Relaxed crystal structures

MgNiP (P63/mmc), relaxed in r2SCAN:
{"group": "P6_3/mmc", "cell": {"a": 3.73, "c": 7.394}, "sites": [["Mg", "2a", 0, 0, 0], ["Ni", "2c", "1/3", "2/3", 0.25], ["P", "2d", "1/3", "2/3", 0.75]]}

Ni4P7 (R3), relaxed in r2SCAN:
{"group": "R3", "cell": {"a": 7.786, "c": 9.026}, "sites": [["Ni", "3a", 0, 0, 0], ["Ni", "9b", 0.1567, 0.3097, 0.3443], ["P", "3a", 0, 0, 0.4322], ["P", "9b", 0.9115, 0.3199, 0.2088], ["P", "9b", 0.0961, 0.6803, 0.7989]]}

MgNiP (I41md), relaxed in r2SCAN:
{"group": "I4_1md", "cell": {"a": 3.746, "c": 12.767}, "sites": [["Mg", "4a", 0, 0, 0], ["Ni", "4a", 0, 0, 0.5827], ["P", "4a", 0, 0, 0.4151]]}

MgNiP (P213), relaxed in r2SCAN:
{"group": "P2_13", "cell": {"a": 5.667}, "sites": [["Mg", "4a", 0.6784, 0.6784, 0.6784], ["Ni", "4a", 0.9413, 0.9413, 0.9413], ["P", "4a", 0.2911, 0.2911, 0.2911]]}

NiP2 (P21/c), relaxed in r2SCAN:
{"group": "P2_1/c", "cell": {"a": 8.431, "b": 5.442, "c": 5.479, "beta": 104.52}, "sites": [["Ni", "2a", 0, 0, 0], ["Ni", "4e", 0.3302, 0.0015, 0.6229], ["P", "4e", 0.0749, 0.8849, 0.4119], ["P", "4e", 0.2595, 0.385, 0.4834], ["P", "4e", 0.4056, 0.6238, 0.7776]]}

MgNiP (P63/mmc), relaxed in r2SCAN:
{"group": "P6_3/mmc", "cell": {"a": 3.725, "c": 14.803}, "sites": [["Mg", "2a", 0, 0, 0], ["Mg", "2b", 0, 0, 0.25], ["Ni", "4f", "1/3", "2/3", 0.6274], ["P", "4f", "1/3", "2/3", 0.1237]]}

MgNiP (P-6m2), relaxed in r2SCAN:
{"group": "P-6m2", "cell": {"a": 3.726, "c": 3.691}, "sites": [["Mg", "1a", 0, 0, 0], ["Ni", "1d", "1/3", "2/3", 0.5], ["P", "1f", "2/3", "1/3", 0.5]]}
